Crystal record: Na2Lu2PCl5 (I4/mmm)

This crystal was derived from Na2La2PCl5 (I4/mmm; itself a randomly generated crystal) by replacing La by Lu.

Method
Structure relaxed by PBE+D3(BJ) in the program VASP. Also run on that structure: the hybrid HSE06@PBE (GPAW) and SCAN (VASP). Relaxed separately: the machine-learned potential PET-OMAD-S+D3(BJ).

Computing times, on virtual CPUs of a shared server
Method | k-points | Work | Runs | Total CPU time
PBE+D3(BJ) (VASP) | 6×6×6 | 4 cells of 10 atoms, relaxed | 38 | 3.9 h
SCAN (VASP) | 6×6×6 | 2 cells of 10 atoms, fixed geometry | 3 | 50 min
PET-OMAD-S+D3(BJ) | n/a | 2 cells of 10 atoms, relaxed, some with phonons and elastic constants | 54 | 0.3 min
This crystal was computed as one of a series. A total includes any relaxation, mostly from another method's geometry, and further runs for band edges, spin states, other properties or references, whose cells and meshes can differ.

A machine-learned potential finds that this structure, once disturbed, distorts and gains at least 16 meV per atom. The formation energy's elemental references include orthorhombic P.

Properties
Method | Band gap (eV) | Formation energy (eV/atom) | Volume per atom (Å³)
PBE+D3(BJ) | 0.22 | −1.847 | 25.05
HSE06@PBE | 1.06 | n/a | n/a
PET-OMAD-S+D3(BJ) | n/a | −1.776 | 23.79
SCAN | 0.40 | n/a | n/a

The PBE+D3(BJ) gap is so narrow that the bands may be crossed or inverted.

Stability
At 0 K, PET-OMAD-S+D3(BJ) finds it unstable against strain.

Structure
The crystal is tetragonal (I4/mmm). Its primitive cell in extended XYZ format, in Å:
10
Lattice="0 -5.4329 0 -5.4329 0 0 2.7164 -2.7164 -8.4881" pbc="T T T"
Na -2.716 -2.716 -3.057
Na 0 -5.433 -5.431
P -2.716 -2.716 0
Cl 0 0 0
Cl 0 -2.716 -2.563
Cl -2.716 -5.433 -2.563
Cl -2.716 -5.433 -5.925
Cl 0 -2.716 -5.925
Lu -2.716 0 0
Lu 0 -2.716 0

Na has 4 Cl at 2.76 and 1 P at 3.06 Å; Lu has 4 Cl at 2.56 to 2.72 and 2 P at 2.72 Å.